Relaxed crystal structures

Zr40In10N20S (Cm), no spin, relaxed in r2SCAN:
{"group": "Cm", "cell": {"a": 11.448, "b": 17.221, "c": 11.96, "beta": 89.81}, "sites": [["Zr", "2a", 0, 0, 0], ["Zr", "4b", 0.0005, 0.2005, 0.0002], ["Zr", "4b", 0.0028, 0.3996, -0.0049], ["Zr", "2a", 0.0043, 0, 0.4987], ["Zr", "4b", 0.0021, 0.2005, 0.4994], ["Zr", "4b", 0.0063, 0.3994, 0.5207], ["Zr", "2a", 0.4158, 0, 0.218], ["Zr", "4b", 0.4104, 0.1987, 0.2471], ["Zr", "4b", 0.415, 0.4004, 0.2476], ["Zr", "2a", 0.5925, 0, 0.7451], ["Zr", "4b", 0.5949, 0.1981, 0.7495], ["Zr", "4b", 0.593, 0.3985, 0.7479], ["Zr", "2a", 0.2603, 0, 0.6029], ["Zr", "4b", 0.2616, 0.2012, 0.5996], ["Zr", "4b", 0.2678, 0.3996, 0.6006], ["Zr", "2a", 0.2524, 0, 0.8987], ["Zr", "4b", 0.2538, 0.203, 0.9014], ["Zr", "4b", 0.2603, 0.4008, 0.9005], ["Zr", "2a", 0.743, 0, 0.0992], ["Zr", "4b", 0.746, 0.1981, 0.0992], ["Zr", "4b", 0.742, 0.3985, 0.0957], ["Zr", "2a", 0.753, 0, 0.3982], ["Zr", "4b", 0.7475, 0.1996, 0.4003], ["Zr", "4b", 0.737, 0.3932, 0.4], ["In", "2a", 0.1157, 0, 0.2488], ["In", "4b", 0.1103, 0.2035, 0.2475], ["In", "4b", 0.1128, 0.4002, 0.2524], ["In", "2a", 0.8964, 0, 0.7521], ["In", "4b", 0.8947, 0.2016, 0.7522], ["In", "4b", 0.8893, 0.3947, 0.7568], ["N", "2a", 0.3639, 0, 0.0472], ["N", "4b", 0.3674, 0.2011, 0.059], ["N", "4b", 0.3695, 0.4006, 0.0601], ["S", "2a", 0.379, 0, 0.4182], ["N", "4b", 0.3716, 0.2002, 0.4373], ["N", "4b", 0.3734, 0.3995, 0.4387], ["N", "2a", 0.6581, 0, 0.5566], ["N", "4b", 0.6391, 0.199, 0.5615], ["N", "4b", 0.6355, 0.3985, 0.5607], ["N", "2a", 0.6358, 0, 0.9368], ["N", "4b", 0.6336, 0.1982, 0.9392], ["N", "4b", 0.6321, 0.3987, 0.9363], ["N", "2a", 0.4469, 0, 0.6334]]}
